Relaxed structures from a DFT study of SiF2 adsorbed on hydroxylated anatase TiO2(001), with 4.7 terminal OH per nm²

They can include metastable forms and reference structures, such as a clean host or a free molecule. Learned potentials proposed many of the starting structures, and made any amorphous part.

A slab (F2H12O78SiTi36), relaxed in r2SCAN+rVV10 with the first 63 atoms held:
129
Lattice="11.3252 0 0 0 11.3252 0 0 0 29" pbc="T T F"
H 8.209 0.358 5
H 1.219 0.565 5.51
H 5.074 3.08 5.616
O 7.602 0.597 5.709
H 11.316 2.146 5.725
O 0.296 0.587 5.818
O 3.492 0.589 5.821
H 3.692 1.567 5.768
H 7.426 2.144 5.76
O 11.254 3.138 5.788
O 4.137 3.077 5.883
O 7.269 3.125 5.881
O 0.017 5.879 6.621
O 3.733 5.895 6.627
O 7.56 5.909 6.598
O 11.28 9.149 6.622
O 3.805 9.166 6.598
O 7.571 9.197 6.658
Ti 11.31 4.165 7.205
Ti 3.755 10.856 7.22
Ti 7.536 10.867 7.233
Ti 3.772 4.221 7.28
Ti 7.527 4.213 7.252
Ti 11.322 10.812 7.269
Ti -0.001 7.499 7.414
Ti 3.772 7.538 7.405
Ti 7.549 7.511 7.417
O 9.453 11.131 7.65
O 5.666 11.151 7.643
O 1.909 3.917 7.657
O 9.411 4.004 7.693
O 5.644 4.198 7.778
O 5.663 7.532 7.775
O 9.434 7.519 7.785
O 1.884 7.566 7.78
O 1.871 10.9 7.752
O 3.765 3.738 9.233
O 7.541 3.722 9.218
O 11.323 3.737 9.187
O 7.551 11.246 9.197
O 11.315 11.25 9.237
O 3.781 11.277 9.204
O 3.774 7.502 9.328
O 7.546 7.479 9.333
O 11.324 7.494 9.337
Ti 1.874 3.714 9.639
Ti 9.431 3.734 9.633
Ti 5.655 11.305 9.639
Ti 9.438 11.298 9.65
Ti 5.659 3.75 9.663
Ti 1.887 7.501 9.727
Ti 5.658 7.518 9.728
Ti 9.437 7.51 9.728
Ti 1.89 11.271 9.658
O 1.877 1.839 10.058
O 5.665 1.846 10.059
O 9.434 1.844 10.06
O 1.883 5.615 10.093
O 5.657 5.631 10.125
O 9.435 5.617 10.103
O 1.894 9.389 10.119
O 5.66 9.404 10.093
O 9.427 9.398 10.096
O 5.643 11.29 11.607
O 1.82 3.736 11.673
O 5.714 3.739 11.7
O 9.441 3.735 11.672
O 1.864 7.489 11.711
O 5.685 7.508 11.716
O 9.419 7.506 11.697
O 1.901 11.296 11.661
O 9.434 11.304 11.654
Ti 9.425 5.602 11.982
Ti 1.889 9.418 12.018
Ti 5.653 9.425 12.009
Ti 9.424 9.425 12.008
Ti 5.653 1.832 12.052
Ti 1.892 1.852 12.069
Ti 9.441 1.855 12.072
Ti 1.904 5.6 12.065
Ti 5.641 5.603 12.077
O 3.772 9.416 12.433
O 11.316 9.43 12.415
O 7.542 9.462 12.428
O 7.569 1.827 12.524
O 11.312 1.811 12.54
O 3.773 1.888 12.509
O 3.772 5.624 12.547
O 11.223 5.684 12.643
O 7.634 5.681 12.663
O 5.665 1.378 13.948
O 9.431 9.33 13.992
O 1.875 9.392 14
O 5.656 9.429 14.006
O 1.897 1.669 14.057
O 1.895 5.682 14.125
O 9.429 1.801 14.15
O 5.634 5.668 14.156
Ti 3.768 9.42 14.325
Ti 7.541 9.439 14.312
Ti 11.317 9.409 14.291
Ti 7.542 1.439 14.438
Ti 0.023 1.435 14.465
Ti 3.794 1.409 14.457
Ti 3.769 6.02 14.542
Ti 0.118 6.051 14.492
Ti 7.415 6.058 14.519
O 9.435 5.587 14.646
O 11.269 11.08 15.042
O 0.045 7.71 15.052
O 3.756 7.693 15.059
O 7.485 7.724 15.053
O 3.723 11.044 15.113
O 7.628 11.086 15.084
O 4.106 2.513 15.828
O 7.007 2.634 15.785
H 6.038 2.574 15.937
O 0.235 2.481 16.003
H 3.882 3.463 16.024
H 0.192 3.972 16.071
H 7.351 3.989 16.059
O 3.726 5.041 16.117
O 7.677 4.984 16.113
O 11.212 4.954 16.086
Si 9.435 5.062 16.277
H 10.9 2.305 16.688
H 3.308 5.385 16.913
F 9.42 3.635 17.025
F 9.468 6.271 17.296

A slab (F2H12O78SiTi36), relaxed in r2SCAN+rVV10 with the first 63 atoms held:
129
Lattice="11.3252 0 0 0 11.3252 0 0 0 29" pbc="T T F"
H 8.209 0.358 5
H 1.219 0.565 5.51
H 5.074 3.08 5.616
O 7.602 0.597 5.709
H 11.316 2.146 5.725
O 0.296 0.587 5.818
O 3.492 0.589 5.821
H 3.692 1.567 5.768
H 7.426 2.144 5.76
O 11.254 3.138 5.788
O 4.137 3.077 5.883
O 7.269 3.125 5.881
O 0.017 5.879 6.621
O 3.733 5.895 6.627
O 7.56 5.909 6.598
O 11.28 9.149 6.622
O 3.805 9.166 6.598
O 7.571 9.197 6.658
Ti 11.31 4.165 7.205
Ti 3.755 10.856 7.22
Ti 7.536 10.867 7.233
Ti 3.772 4.221 7.28
Ti 7.527 4.213 7.252
Ti 11.322 10.812 7.269
Ti -0.001 7.499 7.414
Ti 3.772 7.538 7.405
Ti 7.549 7.511 7.417
O 9.453 11.131 7.65
O 5.666 11.151 7.643
O 1.909 3.917 7.657
O 9.411 4.004 7.693
O 5.644 4.198 7.778
O 5.663 7.532 7.775
O 9.434 7.519 7.785
O 1.884 7.566 7.78
O 1.871 10.9 7.752
O 3.765 3.738 9.233
O 7.541 3.722 9.218
O 11.323 3.737 9.187
O 7.551 11.246 9.197
O 11.315 11.25 9.237
O 3.781 11.277 9.204
O 3.774 7.502 9.328
O 7.546 7.479 9.333
O 11.324 7.494 9.337
Ti 1.874 3.714 9.639
Ti 9.431 3.734 9.633
Ti 5.655 11.305 9.639
Ti 9.438 11.298 9.65
Ti 5.659 3.75 9.663
Ti 1.887 7.501 9.727
Ti 5.658 7.518 9.728
Ti 9.437 7.51 9.728
Ti 1.89 11.271 9.658
O 1.877 1.839 10.058
O 5.665 1.846 10.059
O 9.434 1.844 10.06
O 1.883 5.615 10.093
O 5.657 5.631 10.125
O 9.435 5.617 10.103
O 1.894 9.389 10.119
O 5.66 9.404 10.093
O 9.427 9.398 10.096
O 1.895 11.286 11.643
O 5.653 11.296 11.62
O 1.816 3.731 11.679
O 5.721 3.74 11.7
O 9.434 3.736 11.669
O 1.861 7.488 11.713
O 5.681 7.509 11.713
O 9.433 7.508 11.698
O 9.432 11.307 11.654
Ti 9.432 5.605 11.986
Ti 1.888 9.413 12.019
Ti 5.657 9.426 12.008
Ti 9.433 9.425 12.009
Ti 1.889 1.835 12.062
Ti 5.654 1.839 12.06
Ti 9.434 1.86 12.063
Ti 1.897 5.593 12.066
Ti 5.644 5.606 12.076
O 3.773 9.418 12.431
O 7.548 9.45 12.422
O 11.32 9.44 12.424
O 7.575 1.819 12.548
O 11.294 1.814 12.548
O 3.772 1.878 12.491
O 3.77 5.622 12.547
O 11.228 5.681 12.649
O 7.636 5.69 12.652
O 1.893 1.519 13.995
O 5.652 1.493 13.986
O 1.882 9.407 14.007
O 5.662 9.427 13.998
O 9.433 9.356 13.994
O 1.899 5.678 14.129
O 5.641 5.696 14.139
O 9.435 1.864 14.189
Ti 3.773 9.413 14.321
Ti 7.546 9.448 14.304
Ti 11.321 9.438 14.304
Ti 3.773 1.387 14.439
Ti 7.547 1.473 14.467
Ti 11.319 1.47 14.469
Ti 3.767 6.021 14.535
Ti 0.12 6.065 14.506
Ti 7.42 6.078 14.508
O 9.43 5.608 14.631
O 0.046 7.73 15.052
O 3.777 7.688 15.063
O 7.492 7.743 15.056
O 3.765 11.031 15.118
O 7.61 11.113 15.06
O 11.265 11.108 15.053
O 3.795 2.478 15.857
O 0.514 2.601 15.892
O 7.008 2.616 15.871
H 3.78 3.462 16.015
H 1.46 2.504 16.086
H 6.058 2.522 16.052
H 0.203 3.981 16.069
H 7.326 3.994 16.062
O 3.76 5.031 16.108
O 7.656 4.985 16.082
O 11.2 4.974 16.079
Si 9.429 5.031 16.245
F 9.424 3.544 16.825
H 3.911 5.441 16.964
F 9.433 6.182 17.332

A slab (F2H12O78SiTi36), relaxed in r2SCAN+rVV10 with the first 63 atoms held:
129
Lattice="11.3252 0 0 0 11.3252 0 0 0 29" pbc="T T F"
H 8.209 0.358 5
H 1.219 0.565 5.51
H 5.074 3.08 5.616
O 7.602 0.597 5.709
H 11.316 2.146 5.725
O 0.296 0.587 5.818
O 3.492 0.589 5.821
H 3.692 1.567 5.768
H 7.426 2.144 5.76
O 11.254 3.138 5.788
O 4.137 3.077 5.883
O 7.269 3.125 5.881
O 0.017 5.879 6.621
O 3.733 5.895 6.627
O 7.56 5.909 6.598
O 11.28 9.149 6.622
O 3.805 9.166 6.598
O 7.571 9.197 6.658
Ti 11.31 4.165 7.205
Ti 3.755 10.856 7.22
Ti 7.536 10.867 7.233
Ti 3.772 4.221 7.28
Ti 7.527 4.213 7.252
Ti 11.322 10.812 7.269
Ti -0.001 7.499 7.414
Ti 3.772 7.538 7.405
Ti 7.549 7.511 7.417
O 9.453 11.131 7.65
O 5.666 11.151 7.643
O 1.909 3.917 7.657
O 9.411 4.004 7.693
O 5.644 4.198 7.778
O 5.663 7.532 7.775
O 9.434 7.519 7.785
O 1.884 7.566 7.78
O 1.871 10.9 7.752
O 3.765 3.738 9.233
O 7.541 3.722 9.218
O 11.323 3.737 9.187
O 7.551 11.246 9.197
O 11.315 11.25 9.237
O 3.781 11.277 9.204
O 3.774 7.502 9.328
O 7.546 7.479 9.333
O 11.324 7.494 9.337
Ti 1.874 3.714 9.639
Ti 9.431 3.734 9.633
Ti 5.655 11.305 9.639
Ti 9.438 11.298 9.65
Ti 5.659 3.75 9.663
Ti 1.887 7.501 9.727
Ti 5.658 7.518 9.728
Ti 9.437 7.51 9.728
Ti 1.89 11.271 9.658
O 1.877 1.839 10.058
O 5.665 1.846 10.059
O 9.434 1.844 10.06
O 1.883 5.615 10.093
O 5.657 5.631 10.125
O 9.435 5.617 10.103
O 1.894 9.389 10.119
O 5.66 9.404 10.093
O 9.427 9.398 10.096
O 5.61 11.289 11.61
O 1.788 3.744 11.684
O 5.734 3.737 11.707
O 9.418 3.725 11.658
O 1.804 7.495 11.688
O 5.715 7.499 11.725
O 9.421 7.501 11.696
O 1.891 11.297 11.668
O 9.448 11.3 11.651
Ti 5.628 1.827 12.042
Ti 9.443 5.596 11.994
Ti 1.871 9.411 12.022
Ti 5.64 9.419 12.009
Ti 9.437 9.419 12.011
Ti 1.872 1.855 12.068
Ti 9.446 1.853 12.055
Ti 1.864 5.612 12.083
Ti 5.627 5.597 12.083
O 3.76 9.371 12.433
O 11.31 9.419 12.438
O 7.542 9.462 12.414
O 7.567 1.772 12.508
O 11.296 1.809 12.549
O 3.756 1.892 12.503
O 3.767 5.626 12.503
O 7.703 5.644 12.783
O 11.135 5.627 12.79
O 5.66 1.446 13.954
O 1.897 5.987 14.006
O 1.87 9.414 14.011
O 9.422 9.355 13.996
O 5.656 9.501 13.993
O 1.888 1.734 14.079
O 9.399 1.859 14.165
O 5.593 5.688 14.162
Ti 3.761 9.448 14.33
Ti 11.314 9.425 14.331
Ti 7.538 9.458 14.284
Ti 7.541 1.46 14.394
Ti 0.007 1.476 14.485
Ti 3.776 1.455 14.457
Ti 3.726 6.101 14.501
Ti 7.345 6.063 14.596
Ti 0.121 6.085 14.688
O 9.49 5.574 14.997
O 7.459 7.755 15.039
O 7.635 11.139 15.038
O 11.254 11.116 15.048
O 3.816 7.773 15.096
O 3.72 11.104 15.099
O 0.008 7.786 15.18
O 4.193 2.577 15.826
H 5.846 2.61 15.922
O 6.856 2.645 15.876
O 0.17 2.545 15.986
H 3.865 3.513 15.956
O 3.422 5.03 15.965
H 7.107 3.582 16.126
H 0.502 4.104 16.118
O 0.565 5.103 16.152
H 2.496 5.069 16.286
O 7.447 5.13 16.269
Si 9.047 5.225 16.525
H 10.803 2.476 16.655
F 9.483 3.834 17.135
F 9.449 6.32 17.568
